Relaxed crystal structures

PtO2 (P-3m1), relaxed in r2SCAN+rVV10:
{"group": "P-3m1", "cell": {"a": 3.122, "c": 4.025}, "sites": [["Pt", "1a", 0, 0, 0], ["O", "2d", "1/3", "2/3", 0.2308]]}

PtO2 (P42/mnm), relaxed in r2SCAN+rVV10:
{"group": "P4_2/mnm", "cell": {"a": 4.52, "c": 3.172}, "sites": [["Pt", "2a", 0, 0, 0], ["O", "4f", 0.3092, 0.3092, 0]]}

PtO2 (Pa-3), relaxed in r2SCAN+rVV10:
{"group": "Pa-3", "cell": {"a": 4.906}, "sites": [["Pt", "4a", 0, 0, 0], ["O", "8c", 0.3449, 0.3449, 0.3449]]}

PtO2 (P21/c), relaxed in r2SCAN+rVV10:
{"group": "P2_1/c", "cell": {"a": 7.722, "b": 4.847, "c": 4.928, "beta": 101.3}, "sites": [["Pt", "2a", 0, 0, 0], ["Pt", "4e", 0.3257, 0.0005, 0.5892], ["O", "4e", 0.1003, 0.8454, 0.3768], ["O", "4e", 0.2232, 0.1571, 0.9014], ["O", "4e", 0.4263, 0.8607, 0.2713]]}

PtO2 (Pbcn), relaxed in r2SCAN+rVV10:
{"group": "Pbcn", "cell": {"a": 4.451, "b": 5.537, "c": 5.175}, "sites": [["Pt", "4c", 0, 0.1476, 0.25], ["O", "8d", 0.2531, 0.3981, 0.4289]]}

PtO2 (Cmmm), no spin, relaxed in r2SCAN+rVV10:
{"group": "Cmmm", "cell": {"a": 7.07, "b": 10.34, "c": 3.081}, "sites": [["Pt", "2a", 0, 0, 0], ["Pt", "4f", 0.25, 0.25, 0.5], ["O", "8p", 0.199, 0.1315, 0], ["O", "4j", 0, 0.3237, 0.5]]}

PtO2 (P-31m), no spin, relaxed in r2SCAN+rVV10:
{"group": "P-31m", "cell": {"a": 5.139, "c": 4.16}, "sites": [["Pt", "1a", 0, 0, 0], ["Pt", "2d", "1/3", "2/3", 0.5], ["O", "6k", 0.3466, 0, 0.2415]]}

PtO2 (I41/amd), no spin, relaxed in r2SCAN+rVV10:
{"group": "I4_1/amd", "origin": 1, "cell": {"a": 3.955, "c": 9.491}, "sites": [["Pt", "4a", 0, 0, 0], ["O", "8e", 0, 0, 0.2109]]}

PtO2 (I4/m), relaxed in r2SCAN+rVV10:
{"group": "I4/m", "cell": {"a": 10.066, "c": 3.141}, "sites": [["Pt", "8h", 0.3528, 0.1702, 0], ["O", "8h", 0.154, 0.2005, 0], ["O", "8h", 0.5493, 0.1573, 0]]}
